Relaxed surfaces of DyPd7Au4 (P4/mmm)

Miller indices refer to the conventional cell with roughly a = 4.0 Å, c = 12.1 Å. A slab's termination, or an adsorbate's site, needn't be the most stable one. Unless it was free, the lattice is the bulk crystal's, which may come from another functional.

A (113) slab (16 Au, 4 Dy and 28 Pd atoms), relaxed in RPBE:
48
Lattice="5.7977 0 0 2.8988 15.1812 0 0 0 22.5131" pbc="T T F"
Au 5.798 0.109 7.637
Au 1.46 2.638 7.645
Au 4.338 2.638 7.646
Pd 2.899 0.106 7.719
Au 2.899 5.152 7.697
Pd 4.359 7.611 7.733
Pd 7.236 7.611 7.733
Pd 2.899 10.229 7.701
Dy 5.798 10.259 7.673
Pd 5.798 5.15 7.783
Pd 4.326 12.788 7.773
Pd 7.269 12.787 7.773
Pd 5.798 8.56 10.017
Au 5.798 13.586 10.048
Au 1.45 0.959 10.066
Au 4.348 0.959 10.066
Pd 2.899 3.495 10.096
Au 5.798 3.491 10.109
Pd 1.463 5.957 10.109
Pd 4.336 5.957 10.109
Dy 2.899 8.533 10.054
Pd 4.368 11.101 10.051
Pd 7.228 11.101 10.051
Pd 2.899 13.607 10.084
Pd 5.797 1.81 12.429
Pd 4.361 9.46 12.405
Pd 7.233 9.46 12.405
Au 2.899 11.926 12.404
Pd 5.797 11.922 12.417
Au 4.348 14.458 12.448
Au 7.247 14.458 12.448
Au 2.898 1.832 12.466
Pd 1.469 4.316 12.462
Pd 4.328 4.316 12.462
Pd 2.899 6.857 12.496
Dy 5.798 6.884 12.459
Pd 1.428 2.63 14.74
Pd 4.37 2.629 14.74
Pd 2.898 10.267 14.73
Pd 2.898 0.13 14.794
Dy 2.899 5.158 14.84
Pd 5.798 5.189 14.812
Pd 4.337 7.807 14.78
Pd 7.258 7.806 14.78
Au 5.797 10.265 14.816
Au 5.797 0.127 14.876
Au 4.358 12.779 14.867
Au 7.236 12.779 14.868

A (113) slab with H added as an adsorbate (16 Au, 4 Dy, 1 H and 28 Pd atoms), relaxed in RPBE with the first 24 atoms held:
49
Lattice="5.7977 0 0 2.8988 15.1812 0 0 0 22.5131" pbc="T T F"
Au 5.798 0.109 6.387
Au 1.46 2.638 6.395
Au 4.338 2.638 6.396
Au 2.899 5.152 6.447
Dy 5.798 10.259 6.423
Pd 2.899 0.106 6.469
Pd 5.798 5.15 6.533
Pd 4.359 7.611 6.483
Pd 7.236 7.611 6.483
Pd 2.899 10.229 6.451
Pd 4.326 12.788 6.523
Pd 7.269 12.787 6.523
Au 1.45 0.959 8.816
Au 4.348 0.959 8.816
Pd 2.899 3.495 8.846
Dy 2.899 8.533 8.804
Pd 5.798 8.56 8.767
Pd 4.368 11.101 8.801
Pd 7.228 11.101 8.801
Pd 2.899 13.607 8.834
Au 5.798 13.586 8.798
Au 5.798 3.491 8.859
Pd 1.463 5.957 8.859
Pd 4.336 5.957 8.859
Au 2.902 11.926 11.149
Au 2.899 1.84 11.212
Pd 5.798 1.821 11.175
Pd 1.473 4.323 11.209
Pd 4.332 4.323 11.208
Pd 2.901 6.873 11.248
Dy 5.798 6.892 11.215
Pd 4.361 9.455 11.152
Pd 7.238 9.456 11.151
Pd 5.801 11.926 11.155
Au 4.349 14.463 11.195
Au 7.249 14.464 11.195
Pd 2.901 0.138 13.54
Pd 1.43 2.636 13.483
Pd 4.371 2.637 13.483
Pd 2.903 10.255 13.458
Au 5.802 10.3 13.546
Au 5.799 0.138 13.624
Dy 2.902 5.172 13.586
Pd 5.801 5.165 13.606
Pd 4.341 7.818 13.583
Pd 7.261 7.817 13.581
Au 4.357 12.79 13.612
Au 7.245 12.79 13.612
H 5.8 6.875 14.225

A (113) slab with H added as an adsorbate (16 Au, 4 Dy, 1 H and 28 Pd atoms), relaxed in RPBE with the first 24 atoms held:
49
Lattice="5.7977 0 0 2.8988 15.1812 0 0 0 22.5131" pbc="T T F"
Au 5.798 0.109 6.387
Au 1.46 2.638 6.395
Au 4.338 2.638 6.396
Au 2.899 5.152 6.447
Dy 5.798 10.259 6.423
Pd 2.899 0.106 6.469
Pd 5.798 5.15 6.533
Pd 4.359 7.611 6.483
Pd 7.236 7.611 6.483
Pd 2.899 10.229 6.451
Pd 4.326 12.788 6.523
Pd 7.269 12.787 6.523
Au 1.45 0.959 8.816
Au 4.348 0.959 8.816
Pd 2.899 3.495 8.846
Dy 2.899 8.533 8.804
Pd 5.798 8.56 8.767
Pd 4.368 11.101 8.801
Pd 7.228 11.101 8.801
Pd 2.899 13.607 8.834
Au 5.798 13.586 8.798
Au 5.798 3.491 8.859
Pd 1.463 5.957 8.859
Pd 4.336 5.957 8.859
Pd 4.364 9.462 11.146
Pd 7.238 9.463 11.146
Au 2.899 1.839 11.217
Pd 5.799 1.816 11.18
Pd 1.469 4.327 11.223
Pd 4.339 4.327 11.222
Pd 2.903 6.857 11.242
Dy 5.801 6.89 11.195
Au 2.903 11.925 11.152
Pd 5.801 11.924 11.159
Au 4.349 14.461 11.193
Au 7.25 14.461 11.192
Pd 2.901 0.127 13.526
Pd 1.444 2.622 13.509
Pd 4.356 2.624 13.509
Pd 4.346 7.809 13.527
Pd 7.258 7.809 13.526
Pd 2.904 10.267 13.474
Au 5.8 0.101 13.617
Dy 2.902 5.182 13.586
Au 5.802 10.261 13.555
Au 4.366 12.772 13.614
Au 7.237 12.772 13.613
Pd 5.801 5.249 13.65
H 5.801 3.473 14.172

A (113) slab with H added as an adsorbate (16 Au, 4 Dy, 1 H and 28 Pd atoms), relaxed in RPBE with the first 24 atoms held:
49
Lattice="5.7977 0 0 2.8988 15.1812 0 0 0 22.5131" pbc="T T F"
Au 5.798 0.109 6.387
Au 1.46 2.638 6.395
Au 4.338 2.638 6.396
Au 2.899 5.152 6.447
Dy 5.798 10.259 6.423
Pd 2.899 0.106 6.469
Pd 5.798 5.15 6.533
Pd 4.359 7.611 6.483
Pd 7.236 7.611 6.483
Pd 2.899 10.229 6.451
Pd 4.326 12.788 6.523
Pd 7.269 12.787 6.523
Au 1.45 0.959 8.816
Au 4.348 0.959 8.816
Pd 2.899 3.495 8.846
Dy 2.899 8.533 8.804
Pd 5.798 8.56 8.767
Pd 4.368 11.101 8.801
Pd 7.228 11.101 8.801
Pd 2.899 13.607 8.834
Au 5.798 13.586 8.798
Au 5.798 3.491 8.859
Pd 1.463 5.957 8.859
Pd 4.336 5.957 8.859
Pd 4.364 9.462 11.147
Pd 7.237 9.464 11.147
Au 2.903 11.927 11.148
Au 2.9 1.845 11.21
Pd 5.8 1.815 11.181
Pd 1.469 4.322 11.215
Pd 4.337 4.322 11.215
Pd 2.902 6.857 11.243
Dy 5.801 6.893 11.206
Pd 5.801 11.932 11.163
Au 4.353 14.465 11.2
Au 7.247 14.465 11.199
Pd 1.412 2.629 13.522
Pd 4.395 2.631 13.521
Pd 4.338 7.815 13.529
Pd 7.263 7.814 13.528
Pd 2.905 10.271 13.472
Pd 2.903 0.135 13.597
Au 5.801 0.107 13.621
Dy 2.902 5.158 13.586
Pd 5.802 5.195 13.551
Au 5.803 10.262 13.56
Au 4.368 12.776 13.603
Au 7.237 12.776 13.603
H 2.907 1.863 14.21
